Relaxed structures: NiAl(110) on V2C(110) (ζ-Fe2N structure)

The metal film is strained to fit the substrate, and the learned potential PET-MAD placed it. DFT then relaxed the substrate's upper half and the film's two nearest planes, with the rest of the film rigid.

The substrate's slab alone (12 C and 24 V atoms), relaxed in r2SCAN+rVV10:
36
Lattice="0 4.994 0 -7.2856 0 0 0 0 28.3183" pbc="T T F"
V -6.988 0.359 5.5
V -3.346 2.138 5.5
C -6.268 3.677 5.989
C -2.626 3.813 5.989
V -0.82 2.959 6.362
V -4.463 4.532 6.363
V -1.968 0.386 7.074
C -3.784 1.248 7.144
C -0.141 1.249 7.144
V -5.611 2.11 7.074
V -3.015 2.918 7.968
V -6.658 4.572 7.967
V -4.155 0.382 8.883
V -0.512 2.115 8.883
V -5.213 2.876 9.702
V -1.571 4.615 9.702
C -7.048 3.745 9.756
C -3.406 3.745 9.756
C -0.908 1.237 10.649
C -4.551 1.26 10.649
V -6.373 0.376 10.709
V -2.731 2.121 10.709
V -0.151 2.873 11.518
V -3.794 4.617 11.519
V -1.292 0.417 12.439
V -4.934 2.079 12.439
V -2.34 2.884 13.331
C -4.166 3.749 13.259
C -0.523 3.741 13.258
V -5.983 4.606 13.331
V -3.48 0.464 14.038
V -7.123 2.032 14.037
C -5.318 1.18 14.415
C -1.675 1.316 14.415
V -4.598 2.855 14.903
V -0.954 4.636 14.902

The strained film alone (12 Al and 12 Ni atoms), relaxed in r2SCAN+rVV10:
24
Lattice="0 4.994 0 -7.2856 0 0 0 0 28.3183" pbc="T T F"
Al -1.28 1.147 16.979
Al -6.137 2.811 16.979
Al -3.708 4.476 16.979
Ni -6.137 0.314 17.141
Ni -3.709 1.979 17.141
Ni -1.28 3.644 17.141
Ni -2.494 0.314 19.04
Al -4.923 1.147 19.011
Ni -0.066 1.979 19.04
Al -2.494 2.811 19.011
Ni -4.923 3.644 19.04
Al -0.066 4.476 19.011
Ni -6.137 0.315 20.989
Al -1.28 1.147 20.989
Ni -3.708 1.979 20.989
Al -6.137 2.812 20.989
Ni -1.28 3.644 20.989
Al -3.708 4.476 20.989
Ni -2.494 0.315 23.01
Al -4.923 1.147 23.01
Ni -0.066 1.979 23.01
Al -2.494 2.812 23.01
Ni -4.923 3.644 23.01
Al -0.066 4.476 23.01
